Relaxed structures from a DFT study of CO adsorbed on Al-terminated Al3Ti(110)

They can include metastable forms and reference structures, such as a clean host or a free molecule. Learned potentials proposed many of the starting structures, and made any amorphous part.

A slab (Al66COTi18), relaxed in rev-vdW-DF2 with the first 48 atoms held:
86
Lattice="10.842 0 0 -2.7105 12.9145 0 0 0 22.5" pbc="T T F"
Al 1.355 2.152 6
Al 4.066 2.152 6
Al 6.776 2.152 6
Al 9.487 2.152 6
Al -1.355 6.457 6
Al 1.355 6.457 6
Al 4.066 6.457 6
Al 6.776 6.457 6
Al -1.355 10.762 6
Al 1.355 10.762 6
Al 4.066 10.762 6
Al 6.776 10.762 6
Al 0 0 7.355
Ti 2.711 0 7.355
Al 5.421 0 7.355
Ti 8.132 0 7.355
Ti 0 4.305 7.355
Al 2.71 4.305 7.355
Ti 5.421 4.305 7.355
Al 8.132 4.305 7.355
Al 0 8.61 7.355
Ti 2.711 8.61 7.355
Al 5.421 8.61 7.355
Ti 8.131 8.61 7.355
Al 1.355 2.152 8.71
Al 4.066 2.152 8.71
Al 6.776 2.152 8.71
Al 9.487 2.152 8.71
Al -1.355 6.457 8.71
Al 1.355 6.457 8.71
Al 4.066 6.457 8.71
Al 6.776 6.457 8.71
Al -1.355 10.762 8.71
Al 1.355 10.762 8.71
Al 4.066 10.762 8.71
Al 6.776 10.762 8.71
Ti 0 0 10.066
Al 2.711 0 10.066
Ti 5.421 0 10.066
Al 8.132 0 10.066
Al 0 4.305 10.066
Ti 2.71 4.305 10.066
Al 5.421 4.305 10.066
Ti 8.132 4.305 10.066
Ti 0 8.61 10.066
Al 2.711 8.61 10.066
Ti 5.421 8.61 10.066
Al 8.131 8.61 10.066
Al 1.357 2.155 11.414
Al 4.062 2.151 11.388
Al 6.779 2.152 11.386
Al 9.486 2.155 11.414
Al 1.356 6.455 11.414
Al 4.063 6.457 11.386
Al 6.78 6.458 11.388
Al 9.485 6.455 11.414
Al -1.355 10.762 11.407
Al 1.354 10.76 11.407
Al 4.066 10.762 11.41
Al 6.778 10.764 11.407
Ti 0 4.305 12.784
Ti 2.707 8.618 12.78
Ti 8.136 8.62 12.777
Ti -0.004 12.904 12.777
Ti 5.425 12.906 12.78
Al 2.695 4.304 12.937
Ti 5.421 4.305 12.932
Al 8.147 4.306 12.936
Al 0 8.613 12.968
Al 5.421 8.636 12.962
Al -2.711 12.912 12.969
Al 2.71 12.889 12.962
Al 4.027 2.091 14.014
Al 6.813 2.094 14.012
Al 4.028 6.515 14.013
Al 6.815 6.519 14.014
Al 1.344 2.154 14.068
Al 9.498 2.157 14.068
Al -1.344 6.456 14.068
Al 1.344 6.453 14.068
Al -1.355 10.762 14.062
Al 1.353 10.759 14.063
Al 4.066 10.762 14.068
Al 6.779 10.765 14.063
C 5.427 4.305 14.993
O 5.43 4.305 16.174

A slab (Al66COTi18), relaxed in rev-vdW-DF2 with the first 48 atoms held:
86
Lattice="10.842 0 0 -2.7105 12.9145 0 0 0 22.5" pbc="T T F"
Al 1.355 2.152 6
Al 4.066 2.152 6
Al 6.776 2.152 6
Al 9.487 2.152 6
Al -1.355 6.457 6
Al 1.355 6.457 6
Al 4.066 6.457 6
Al 6.776 6.457 6
Al -1.355 10.762 6
Al 1.355 10.762 6
Al 4.066 10.762 6
Al 6.776 10.762 6
Al 0 0 7.355
Ti 2.711 0 7.355
Al 5.421 0 7.355
Ti 8.132 0 7.355
Ti 0 4.305 7.355
Al 2.71 4.305 7.355
Ti 5.421 4.305 7.355
Al 8.132 4.305 7.355
Al 0 8.61 7.355
Ti 2.711 8.61 7.355
Al 5.421 8.61 7.355
Ti 8.131 8.61 7.355
Al 1.355 2.152 8.71
Al 4.066 2.152 8.71
Al 6.776 2.152 8.71
Al 9.487 2.152 8.71
Al -1.355 6.457 8.71
Al 1.355 6.457 8.71
Al 4.066 6.457 8.71
Al 6.776 6.457 8.71
Al -1.355 10.762 8.71
Al 1.355 10.762 8.71
Al 4.066 10.762 8.71
Al 6.776 10.762 8.71
Ti 0 0 10.066
Al 2.711 0 10.066
Ti 5.421 0 10.066
Al 8.132 0 10.066
Al 0 4.305 10.066
Ti 2.71 4.305 10.066
Al 5.421 4.305 10.066
Ti 8.132 4.305 10.066
Ti 0 8.61 10.066
Al 2.711 8.61 10.066
Ti 5.421 8.61 10.066
Al 8.131 8.61 10.066
Al 1.365 2.135 11.387
Al 9.494 2.133 11.406
Al 4.067 2.161 11.413
Al 6.778 2.15 11.405
Al 1.362 6.457 11.387
Al 4.065 6.456 11.409
Al 6.77 6.465 11.382
Al 9.482 6.468 11.425
Al -1.36 10.763 11.411
Al 1.357 10.766 11.408
Al 4.069 10.769 11.409
Al 6.773 10.759 11.409
Ti 8.146 0.017 12.798
Ti -0.048 4.282 12.837
Ti 5.42 4.311 12.78
Al 8.083 4.331 12.804
Ti 2.726 8.627 12.771
Ti 8.131 8.582 12.801
Ti 0.019 12.899 12.779
Al 2.713 4.302 12.969
Al 0.024 8.629 12.981
Al 5.423 8.624 12.962
Al -2.691 12.897 12.98
Al 2.728 12.913 12.972
Al 1.422 2.088 14.027
Al 1.395 6.501 14.021
Al 6.733 6.472 14.028
Al 4.095 2.159 14.064
Al 6.792 2.176 14.06
Al 9.505 2.156 14.075
Al 4.063 6.458 14.06
Al -1.346 10.744 14.072
Al 1.37 10.764 14.065
Al 4.086 10.766 14.066
Al 6.794 10.757 14.066
Al -1.364 6.589 14.247
C 9.841 4.504 14.539
O 9.362 5.084 15.568

A slab (Al66COTi18), relaxed in rev-vdW-DF2 with the first 48 atoms held:
86
Lattice="10.842 0 0 -2.7105 12.9145 0 0 0 22.5" pbc="T T F"
Al 1.355 2.152 6
Al 4.066 2.152 6
Al 6.776 2.152 6
Al 9.487 2.152 6
Al -1.355 6.457 6
Al 1.355 6.457 6
Al 4.066 6.457 6
Al 6.776 6.457 6
Al -1.355 10.762 6
Al 1.355 10.762 6
Al 4.066 10.762 6
Al 6.776 10.762 6
Al 0 0 7.355
Ti 2.711 0 7.355
Al 5.421 0 7.355
Ti 8.132 0 7.355
Ti 0 4.305 7.355
Al 2.71 4.305 7.355
Ti 5.421 4.305 7.355
Al 8.132 4.305 7.355
Al 0 8.61 7.355
Ti 2.711 8.61 7.355
Al 5.421 8.61 7.355
Ti 8.131 8.61 7.355
Al 1.355 2.152 8.71
Al 4.066 2.152 8.71
Al 6.776 2.152 8.71
Al 9.487 2.152 8.71
Al -1.355 6.457 8.71
Al 1.355 6.457 8.71
Al 4.066 6.457 8.71
Al 6.776 6.457 8.71
Al -1.355 10.762 8.71
Al 1.355 10.762 8.71
Al 4.066 10.762 8.71
Al 6.776 10.762 8.71
Ti 0 0 10.066
Al 2.711 0 10.066
Ti 5.421 0 10.066
Al 8.132 0 10.066
Al 0 4.305 10.066
Ti 2.71 4.305 10.066
Al 5.421 4.305 10.066
Ti 8.132 4.305 10.066
Ti 0 8.61 10.066
Al 2.711 8.61 10.066
Ti 5.421 8.61 10.066
Al 8.131 8.61 10.066
Al 6.781 2.141 11.427
Al 9.493 2.146 11.381
Al 1.356 2.154 11.411
Al 4.06 2.153 11.386
Al 1.355 6.449 11.413
Al 4.056 6.476 11.387
Al 6.77 6.476 11.405
Al 9.485 6.459 11.405
Al -1.358 10.755 11.409
Al 1.353 10.757 11.408
Al 4.07 10.761 11.412
Al 6.779 10.766 11.41
Ti 8.133 0.028 12.8
Ti 0.001 4.298 12.779
Ti 5.47 4.327 12.837
Al 8.181 4.275 12.801
Ti 2.691 8.626 12.779
Ti 8.118 8.593 12.798
Ti -0.013 12.898 12.771
Al 2.708 4.308 12.97
Al -0.017 8.612 12.973
Al 5.401 8.629 12.981
Al 2.689 12.899 12.98
Al 8.131 12.899 12.963
Al 4.028 2.109 14.018
Al 9.531 2.135 14.028
Al 3.999 6.523 14.028
Al 1.36 2.152 14.062
Al 9.471 6.432 14.059
Al 1.326 6.451 14.064
Al 6.759 6.456 14.074
Al -1.373 10.758 14.066
Al 1.343 10.762 14.064
Al 4.058 10.782 14.072
Al 6.76 10.767 14.067
Al 6.787 2.022 14.254
C 6.429 4.109 14.534
O 6.911 3.529 15.563

A slab (Al66COTi18), relaxed in rev-vdW-DF2 with the first 48 atoms held:
86
Lattice="10.842 0 0 -2.7105 12.9145 0 0 0 22.5" pbc="T T F"
Al 1.355 2.152 6
Al 4.066 2.152 6
Al 6.776 2.152 6
Al 9.487 2.152 6
Al -1.355 6.457 6
Al 1.355 6.457 6
Al 4.066 6.457 6
Al 6.776 6.457 6
Al -1.355 10.762 6
Al 1.355 10.762 6
Al 4.066 10.762 6
Al 6.776 10.762 6
Al 0 0 7.355
Ti 2.711 0 7.355
Al 5.421 0 7.355
Ti 8.132 0 7.355
Ti 0 4.305 7.355
Al 2.71 4.305 7.355
Ti 5.421 4.305 7.355
Al 8.132 4.305 7.355
Al 0 8.61 7.355
Ti 2.711 8.61 7.355
Al 5.421 8.61 7.355
Ti 8.131 8.61 7.355
Al 1.355 2.152 8.71
Al 4.066 2.152 8.71
Al 6.776 2.152 8.71
Al 9.487 2.152 8.71
Al -1.355 6.457 8.71
Al 1.355 6.457 8.71
Al 4.066 6.457 8.71
Al 6.776 6.457 8.71
Al -1.355 10.762 8.71
Al 1.355 10.762 8.71
Al 4.066 10.762 8.71
Al 6.776 10.762 8.71
Ti 0 0 10.066
Al 2.711 0 10.066
Ti 5.421 0 10.066
Al 8.132 0 10.066
Al 0 4.305 10.066
Ti 2.71 4.305 10.066
Al 5.421 4.305 10.066
Ti 8.132 4.305 10.066
Ti 0 8.61 10.066
Al 2.711 8.61 10.066
Ti 5.421 8.61 10.066
Al 8.131 8.61 10.066
Al 4.062 2.135 11.393
Al 6.779 2.135 11.393
Al 1.359 2.155 11.414
Al 9.484 2.155 11.415
Al -1.357 6.461 11.415
Al 1.356 6.462 11.415
Al 4.06 6.477 11.392
Al 6.782 6.477 11.393
Al -1.357 10.765 11.404
Al 1.354 10.763 11.407
Al 4.068 10.762 11.409
Al 6.777 10.763 11.403
Ti 2.708 0.006 12.771
Ti 8.135 0.008 12.774
Ti 0 4.331 12.78
Ti 2.708 8.638 12.794
Ti 8.136 8.628 12.784
Ti 5.42 4.297 12.867
Al 2.678 4.367 12.916
Al 8.164 4.367 12.913
Al 2.71 12.895 12.882
Al 0 0.02 12.968
Al 0 8.636 12.976
Al 5.423 8.651 12.972
Al 4.047 6.515 14.04
Al 6.795 6.517 14.04
Al 3.946 1.997 14.115
Al 6.895 1.999 14.117
Al 1.32 2.195 14.065
Al 9.521 2.197 14.065
Al -1.349 6.491 14.076
Al 1.351 6.49 14.076
Al -1.354 10.786 14.056
Al 1.35 10.786 14.067
Al 4.069 10.788 14.069
Al 6.78 10.789 14.056
C 5.419 3.421 14.55
O 5.421 2.441 15.479
